Relaxed structures: Fm-3m NaF(100) on Cmce P(010)

6 cells of NaF(100) on 4 of P(010), with [001] along [001]; the film is strained by −1.4% and −3.6% in the plane and +1.1% along its normal. The learned potential PET-MAD placed the film on the substrate, for up to three pairs of terminations. DFT then relaxed up to 6 Å on each side of the interface, with the rest of the substrate held and the rest of the film rigid, and the same atoms of each slab alone.

The interface (48 F, 48 Na and 80 P atoms), relaxed in r2SCAN+rVV10:
176
Lattice="0 4.4837 0 -13.1486 0 0 0 0 56" pbc="T T F"
P -9.87 0.436 6.679
P -6.582 0.436 6.679
P -3.295 0.436 6.679
P -0.008 0.436 6.679
P -11.513 1.893 6.686
P -8.226 1.893 6.686
P -4.939 1.893 6.686
P -1.651 1.893 6.686
P -11.512 2.674 8.776
P -8.225 2.674 8.776
P -4.938 2.674 8.776
P -1.651 2.674 8.776
P -9.87 4.137 8.771
P -6.583 4.137 8.771
P -3.296 4.137 8.771
P -0.009 4.137 8.771
P -11.505 0.387 11.991
P -8.218 0.387 11.991
P -4.931 0.387 11.991
P -1.644 0.387 11.991
P -9.861 1.855 11.991
P -6.574 1.855 11.991
P -3.287 1.855 11.991
P 0 1.855 11.991
P -9.861 2.629 14.102
P -6.574 2.629 14.102
P -3.287 2.629 14.102
P 0 2.629 14.102
P -11.505 4.097 14.102
P -8.218 4.097 14.102
P -4.931 4.097 14.102
P -1.644 4.097 14.102
P -9.861 0.387 17.321
P -6.574 0.387 17.321
P -3.287 0.387 17.321
P 0 0.387 17.321
P -11.505 1.855 17.321
P -8.218 1.855 17.321
P -4.931 1.855 17.321
P -1.644 1.855 17.321
P -11.505 2.629 19.432
P -8.218 2.629 19.432
P -4.931 2.629 19.432
P -1.644 2.629 19.432
P -9.861 4.097 19.432
P -6.574 4.097 19.432
P -3.287 4.097 19.432
P 0 4.097 19.432
P -11.505 0.387 22.651
P -8.218 0.387 22.651
P -4.931 0.387 22.651
P -1.644 0.387 22.651
P -9.861 1.855 22.651
P -6.574 1.855 22.651
P -3.287 1.855 22.651
P 0 1.855 22.651
P -9.861 2.629 24.762
P -6.574 2.629 24.762
P -3.287 2.629 24.762
P 0 2.629 24.762
P -11.505 4.097 24.762
P -8.218 4.097 24.762
P -4.931 4.097 24.762
P -1.644 4.097 24.762
P -13.146 0.299 27.954
P -9.861 0.293 27.958
P -6.572 0.285 27.963
P -3.282 0.291 27.959
P -11.501 1.772 27.957
P -8.213 1.763 27.952
P -4.93 1.761 27.953
P -1.643 1.77 27.957
P -8.22 2.522 30.073
P -4.925 2.518 30.073
P -1.635 2.548 30.076
P -11.507 2.552 30.076
P -13.147 4.027 30.073
P -9.851 4.008 30.077
P -6.571 3.984 30.08
P -3.292 4.003 30.078
Na -8.836 1.034 33.113
Na -4.453 1.037 33.115
Na -0.07 1.016 33.116
F -8.836 3.277 33.134
F -4.454 3.281 33.135
F -0.07 3.254 33.135
F -11.027 1.016 33.197
F -2.262 1.021 33.197
F -6.644 1.051 33.198
Na -11.027 3.26 33.224
Na -6.644 3.288 33.226
Na -2.262 3.265 33.224
Na -11.027 1.024 35.481
F -8.836 1.032 35.46
Na -6.644 1.038 35.481
F -4.453 1.034 35.461
Na -2.262 1.026 35.481
F -0.07 1.022 35.461
F -11.027 3.265 35.492
Na -8.836 3.273 35.468
F -6.644 3.28 35.493
Na -4.453 3.275 35.469
F -2.262 3.268 35.492
Na -0.07 3.264 35.469
F -11.027 1.027 37.787
Na -8.836 1.03 37.778
F -6.644 1.032 37.788
Na -4.453 1.031 37.779
F -2.261 1.028 37.787
Na -0.07 1.026 37.779
Na -11.027 3.269 37.79
F -8.836 3.272 37.782
Na -6.644 3.274 37.79
F -4.453 3.273 37.782
Na -2.261 3.27 37.79
F -0.07 3.268 37.782
Na -11.027 1.029 40.095
F -8.836 1.029 40.095
Na -6.644 1.029 40.095
F -4.453 1.029 40.095
Na -2.261 1.029 40.095
F -0.07 1.029 40.095
F -11.027 3.271 40.095
Na -8.836 3.271 40.095
F -6.644 3.271 40.095
Na -4.453 3.271 40.095
F -2.261 3.271 40.095
Na -0.07 3.271 40.095
F -11.027 1.029 42.392
Na -8.836 1.029 42.392
F -6.644 1.029 42.392
Na -4.453 1.029 42.392
F -2.261 1.029 42.392
Na -0.07 1.029 42.392
Na -11.027 3.271 42.392
F -8.836 3.271 42.392
Na -6.644 3.271 42.392
F -4.453 3.271 42.392
Na -2.261 3.271 42.392
F -0.07 3.271 42.392
Na -11.027 1.029 44.689
F -8.836 1.029 44.689
Na -6.644 1.029 44.689
F -4.453 1.029 44.689
Na -2.261 1.029 44.689
F -0.07 1.029 44.689
F -11.027 3.271 44.689
Na -8.836 3.271 44.689
F -6.644 3.271 44.689
Na -4.453 3.271 44.689
F -2.261 3.271 44.689
Na -0.07 3.271 44.689
F -11.02 1.033 46.994
Na -8.83 1.033 47.003
F -6.637 1.033 46.994
Na -4.447 1.033 47.003
F -2.255 1.033 46.994
Na -0.065 1.033 47.003
Na -11.022 3.275 47.003
F -8.829 3.275 46.994
Na -6.639 3.275 47.003
F -4.446 3.275 46.994
Na -2.256 3.275 47.003
F -0.063 3.275 46.994
Na -11.027 1.028 49.294
F -8.835 1.028 49.335
Na -6.644 1.028 49.294
F -4.452 1.028 49.335
Na -2.261 1.028 49.294
F -0.069 1.028 49.335
F -11.026 3.27 49.335
Na -8.836 3.27 49.294
F -6.644 3.27 49.335
Na -4.453 3.27 49.294
F -2.261 3.27 49.335
Na -0.07 3.27 49.294

The strained slab of Fm-3m NaF(100) alone (48 F and 48 Na atoms), relaxed in r2SCAN+rVV10:
96
Lattice="0 4.4837 0 -13.1486 0 0 0 0 30.24" pbc="T T F"
F -11.026 1.027 7.038
F -6.643 1.028 7.039
F -2.26 1.029 7.039
F -8.834 3.27 7.037
F -4.451 3.271 7.039
F -0.068 3.268 7.039
Na -8.835 1.029 7.051
Na -4.452 1.029 7.054
Na -0.069 1.025 7.053
Na -11.025 3.27 7.055
Na -6.642 3.271 7.056
Na -2.26 3.271 7.057
Na -11.027 1.027 9.356
F -8.835 1.028 9.359
Na -6.644 1.028 9.355
F -4.452 1.028 9.36
Na -2.261 1.031 9.357
F -0.069 1.027 9.36
F -11.026 3.269 9.36
Na -8.835 3.27 9.355
F -6.643 3.27 9.36
Na -4.453 3.27 9.357
F -2.26 3.271 9.361
Na -0.069 3.268 9.355
F -11.026 1.028 11.67
Na -8.835 1.028 11.67
F -6.643 1.029 11.67
Na -4.452 1.028 11.67
F -2.26 1.029 11.67
Na -0.069 1.027 11.67
Na -11.025 3.269 11.669
F -8.834 3.27 11.67
Na -6.643 3.27 11.67
F -4.451 3.27 11.67
Na -2.259 3.272 11.671
F -0.068 3.27 11.67
Na -11.027 1.03 13.979
F -8.835 1.03 13.979
Na -6.644 1.03 13.979
F -4.453 1.03 13.979
Na -2.261 1.03 13.979
F -0.07 1.03 13.979
F -11.027 3.272 13.979
Na -8.835 3.272 13.979
F -6.644 3.272 13.979
Na -4.453 3.272 13.979
F -2.261 3.272 13.979
Na -0.07 3.272 13.979
F -11.027 1.03 16.276
Na -8.835 1.03 16.276
F -6.644 1.03 16.276
Na -4.453 1.03 16.276
F -2.261 1.03 16.276
Na -0.07 1.03 16.276
Na -11.027 3.272 16.276
F -8.835 3.272 16.276
Na -6.644 3.272 16.276
F -4.453 3.272 16.276
Na -2.261 3.272 16.276
F -0.07 3.272 16.276
Na -11.027 1.03 18.573
F -8.835 1.03 18.573
Na -6.644 1.03 18.573
F -4.453 1.03 18.573
Na -2.261 1.03 18.573
F -0.07 1.03 18.573
F -11.027 3.272 18.573
Na -8.835 3.272 18.573
F -6.644 3.272 18.573
Na -4.453 3.272 18.573
F -2.261 3.272 18.573
Na -0.07 3.272 18.573
F -11.02 1.034 20.879
Na -8.83 1.034 20.887
F -6.637 1.034 20.879
Na -4.447 1.034 20.887
F -2.254 1.034 20.879
Na -0.064 1.034 20.887
Na -11.021 3.276 20.887
F -8.829 3.275 20.879
Na -6.639 3.276 20.887
F -4.446 3.275 20.879
Na -2.256 3.276 20.887
F -0.063 3.275 20.879
Na -11.027 1.028 23.178
F -8.835 1.029 23.219
Na -6.644 1.028 23.178
F -4.452 1.029 23.219
Na -2.261 1.028 23.178
F -0.069 1.029 23.219
F -11.026 3.271 23.219
Na -8.835 3.27 23.178
F -6.643 3.271 23.219
Na -4.453 3.27 23.178
F -2.26 3.271 23.219
Na -0.07 3.27 23.178
